Relaxed structures from a DFT study of interstitial H in amorphous In-Ga-Zn oxide (In:Ga:Zn = 2:1:3)

They can include metastable forms and reference structures, such as a clean host or a free molecule. Learned potentials proposed many of the starting structures, and made any amorphous part.

A periodic cell (Ga12HIn24O90Zn36, charge -1), relaxed in r2SCAN:
163
Lattice="12.759 0 0 0 12.759 0 0 0 12.759" pbc="T T T"
O 3.241 1.939 0.073
Zn 4.695 3.276 0.103
O 9.961 3.733 0.178
O 3.196 4.581 0.24
O 7.196 4.616 0.159
Zn 9.351 0.33 0.284
O 5.739 0.548 0.402
Zn 1.309 11.589 0.492
Zn 10.48 5.629 0.615
Ga 12.055 9.217 0.599
Zn 11.589 2.759 0.846
Ga 8.302 3.301 0.792
O 10.86 10.614 0.893
Zn 6.588 11.547 0.884
In 1.19 4.873 1.059
O 0.92 9.809 1.109
O 5.898 7.042 1.192
O 5.39 9.981 1.242
Zn 2.213 8.484 1.345
Zn 1.901 1.866 1.507
O 11.396 7.779 1.488
O 11.956 4.72 1.631
O 0.999 0.209 1.739
Zn 6.307 5.246 1.783
Zn 9.446 8.051 1.773
O 5.352 3.424 1.938
O 9.087 6.164 1.887
O 1.602 6.728 2.11
O 9.122 12.533 2.141
In 5.851 1.352 2.377
O 8.026 2.471 2.446
Zn 5.662 8.45 2.478
Zn 4.305 10.855 2.524
Ga 10.102 11.053 2.529
O 1.737 3.563 2.685
O 11.417 2.075 2.752
O 3.694 1.382 2.909
O 3.484 8.573 2.932
O 5.904 11.992 2.865
Zn 9.635 1.38 3.039
Zn 12.507 7.344 2.957
O 9.209 9.519 3
Zn 12.589 0.526 3.215
In 3.732 3.545 3.254
Ga 2.922 6.833 3.387
In 11.716 4.078 3.601
O 4.225 5.604 3.649
Ga 8.817 5.742 3.599
O 2.844 11.194 3.593
O 7.104 5.001 3.666
O 11.28 11.683 3.864
O 0.23 8.945 4.018
Ga 2.849 0.224 4.07
O 12.281 5.99 4.236
O 6.49 8.198 4.188
Zn 5.957 6.346 4.436
O 6.295 1.477 4.472
O 9.667 4.315 4.505
O 1.242 0.949 4.589
In 7.838 3.004 4.617
In 2.182 9.466 4.674
O 9.224 7.031 4.816
In 8.46 8.977 4.905
Ga 11.98 10.188 4.892
In 6.098 12.09 4.94
O 9.4 1.452 5.028
O 2.341 7.151 5.097
O 8.01 11.187 5.238
O 12.37 3.326 5.368
O 3.649 3.354 5.375
O 3.999 0.089 5.556
In 1.589 3.028 5.701
In 9.814 12.167 5.694
O 0.611 10.948 5.823
O 10.424 9.961 5.861
Zn 3.569 5.593 5.973
In 0.502 6.442 5.966
Zn 10.967 2.23 6.053
Zn 9.9 5.771 6.111
O 5.532 10.255 6.157
In 5.162 1.925 6.288
O 5.331 6.34 6.3
Zn 0.7 0.074 6.353
O 6.761 3.332 6.372
Zn 5.741 8.323 6.515
O 11.477 0.35 6.586
O 2.812 9.568 6.629
O 1.915 5.04 6.843
O 7.759 8.669 6.921
O 11.5 5.797 7.097
In 3.899 11.278 7.085
O 6.103 12.673 7.125
O 1.2 1.761 7.213
Zn 6.619 5.046 7.164
O 0.064 8.198 7.15
In 7.337 10.857 7.316
O 8.509 5.544 7.56
In 1.015 10.004 7.745
O 9.303 11.661 7.849
O 10.61 2.72 7.908
Zn 10.401 9.942 7.904
O 2.081 11.987 8.131
O 4.326 1.881 8.196
Ga 11.747 7.173 8.262
Zn 8.246 7.409 8.369
Zn 9.271 3.982 8.456
H 0.368 4.058 8.464
In 11.097 0.174 8.639
O 5.425 8.095 8.556
O 10.227 8.122 8.743
O 11.961 10.92 8.666
In 2.24 1.407 8.892
O 5.662 4.929 8.892
Zn 1.774 5.13 8.87
Ga 12.119 2.994 8.972
Zn 5.184 0.226 9.058
O 4.445 10.94 9.158
Ga 4.868 6.561 9.34
O 7.336 10.254 9.286
Zn 4.555 3.337 9.473
O 0.167 6.472 9.499
O 0.021 1.323 9.582
Ga 5.656 9.622 9.614
O 3.055 6.39 9.726
O 1.611 9.507 9.727
O 2.56 3.448 9.799
O 6.692 0.261 10.132
O 9.777 0.761 10.103
O 8.564 3.569 10.148
In 8.408 11.877 10.18
O 3.418 0.467 10.347
O 7.947 6.975 10.327
In 2.457 11.333 10.276
O 11.348 3.559 10.538
Zn 11.952 10.648 10.636
O 9.934 10.314 10.678
In 7.027 4.774 10.792
In 1.1 7.851 10.859
In 9.877 8.031 10.895
Zn 12.122 5.284 10.989
O 5.568 3.139 11.131
Ga 9.829 2.515 11.205
O 5.405 6.279 11.165
O 5.652 9.174 11.36
O 0.542 11.895 11.392
Zn 6.593 1.474 11.54
O 12.086 8.861 11.52
Zn 12.617 0.989 11.567
Zn 2.201 3.069 11.628
O 10.666 6.318 11.619
O 1.051 5.936 11.938
In 3.398 6.208 11.853
In 6.812 7.631 12.142
Zn 3.989 0.294 12.268
O 8.286 1.868 12.348
O 2.849 8.17 12.27
O 10.928 1.28 12.427
O 3.155 11.277 12.365
O 8.062 11.703 12.398
Zn 4.187 9.653 12.454
Zn 9.29 10.287 12.546
O 0.637 2.753 12.716
O 8.686 8.452 12.715

A periodic cell (Ga12HIn24O90Zn36, charge -1), relaxed in HSE06:
163
Lattice="12.759 0 0 0 12.759 0 0 0 12.759" pbc="T T T"
O 3.251 1.938 0.066
Zn 4.689 3.282 0.12
O 9.964 3.727 0.19
O 3.184 4.587 0.186
O 7.198 4.587 0.166
Zn 9.359 0.326 0.28
O 5.732 0.554 0.42
Zn 1.302 11.579 0.481
Zn 10.48 5.62 0.626
Ga 12.049 9.216 0.609
Zn 11.6 2.754 0.839
Ga 8.312 3.284 0.799
O 10.847 10.599 0.905
Zn 6.585 11.558 0.888
In 1.198 4.884 1.046
O 0.918 9.8 1.104
O 5.93 7.042 1.185
O 5.383 9.993 1.245
Zn 2.208 8.47 1.333
Zn 1.905 1.864 1.485
O 11.397 7.788 1.507
O 11.977 4.713 1.631
O 0.993 0.212 1.718
Zn 6.34 5.246 1.783
Zn 9.447 8.052 1.771
O 9.096 6.162 1.903
O 5.334 3.428 1.961
O 1.609 6.72 2.109
O 9.14 12.535 2.137
In 5.82 1.349 2.389
O 8.028 2.477 2.455
Zn 5.671 8.449 2.462
Zn 4.312 10.859 2.546
Ga 10.095 11.049 2.539
O 1.766 3.567 2.632
O 11.416 2.081 2.747
O 3.691 1.373 2.924
O 3.479 8.57 2.923
O 5.899 11.998 2.889
Zn 9.636 1.378 3.049
Zn 12.512 7.347 2.97
O 9.196 9.52 3.007
Zn 12.603 0.539 3.204
In 3.722 3.534 3.273
Ga 2.913 6.847 3.393
In 11.714 4.079 3.596
Ga 8.817 5.743 3.61
O 2.846 11.191 3.615
O 7.104 5.013 3.67
O 4.18 5.597 3.725
O 11.267 11.68 3.872
O 0.222 8.96 4.022
Ga 2.857 0.221 4.093
O 12.301 5.976 4.237
O 6.492 8.198 4.18
Zn 5.955 6.351 4.449
O 6.289 1.48 4.467
O 9.666 4.314 4.502
O 1.246 0.935 4.591
In 7.833 2.998 4.609
In 2.162 9.476 4.67
O 9.215 7.033 4.822
In 8.454 8.976 4.904
Ga 11.97 10.197 4.899
O 9.391 1.448 5.031
In 6.111 12.1 4.954
O 2.315 7.184 5.09
O 8.013 11.19 5.241
O 12.381 3.297 5.337
O 3.625 3.301 5.37
O 4.013 0.073 5.571
In 1.583 3.035 5.734
In 9.808 12.168 5.704
O 0.593 10.945 5.84
Zn 3.561 5.634 5.943
O 10.418 9.963 5.861
In 0.498 6.456 5.964
Zn 10.957 2.237 6.059
Zn 9.894 5.772 6.117
O 5.539 10.268 6.175
Zn 0.678 0.078 6.344
In 5.164 1.918 6.285
O 6.745 3.333 6.344
O 5.335 6.345 6.313
Zn 5.757 8.33 6.532
O 11.458 0.355 6.602
O 2.798 9.579 6.612
O 1.915 5.051 6.817
O 7.769 8.68 6.92
O 11.508 5.824 7.083
In 3.89 11.262 7.08
O 6.14 12.691 7.108
O 1.217 1.748 7.215
Zn 6.616 5.032 7.17
O 0.074 8.202 7.156
In 7.344 10.867 7.311
O 8.507 5.541 7.565
In 1.018 10.004 7.747
O 9.303 11.657 7.839
O 10.609 2.757 7.899
Zn 10.399 9.94 7.901
O 2.087 11.972 8.135
O 4.342 1.869 8.191
Ga 11.758 7.181 8.262
Zn 8.262 7.406 8.368
Zn 9.264 3.985 8.485
H 0.363 4.051 8.455
In 11.097 0.155 8.645
O 5.433 8.096 8.569
O 11.957 10.917 8.67
O 10.238 8.114 8.755
In 2.254 1.401 8.882
O 5.68 4.922 8.908
Zn 1.79 5.127 8.856
Zn 5.209 0.216 9.037
Ga 12.109 2.988 8.975
O 4.45 10.945 9.14
Ga 4.892 6.556 9.343
O 7.327 10.281 9.275
Zn 4.562 3.323 9.476
O 0.173 6.486 9.501
O 0.006 1.32 9.565
Ga 5.659 9.631 9.607
O 3.082 6.375 9.709
O 1.608 9.508 9.728
O 2.564 3.433 9.781
O 6.692 0.255 10.147
O 9.774 0.746 10.089
O 8.556 3.576 10.172
In 8.403 11.877 10.188
O 3.398 0.461 10.336
O 7.949 6.986 10.336
In 2.444 11.338 10.268
O 11.334 3.571 10.527
Zn 11.948 10.638 10.636
O 9.924 10.299 10.678
In 7.011 4.755 10.814
In 1.085 7.864 10.867
In 9.863 8.023 10.899
Zn 12.112 5.299 10.979
O 5.565 3.132 11.142
Ga 9.831 2.515 11.212
O 5.41 6.276 11.169
O 5.653 9.171 11.349
O 0.537 11.895 11.384
O 12.091 8.864 11.534
Zn 12.624 0.998 11.559
Zn 6.6 1.47 11.55
Zn 2.215 3.077 11.623
O 10.674 6.337 11.637
In 3.39 6.215 11.819
O 1.052 5.952 11.934
In 6.811 7.639 12.129
Zn 3.985 0.293 12.255
O 2.852 8.163 12.261
O 3.153 11.274 12.34
O 10.924 1.286 12.406
O 8.294 1.864 12.351
Zn 4.192 9.657 12.445
O 8.065 11.699 12.4
Zn 9.287 10.279 12.542
O 0.635 2.735 12.68
O 8.678 8.448 12.713
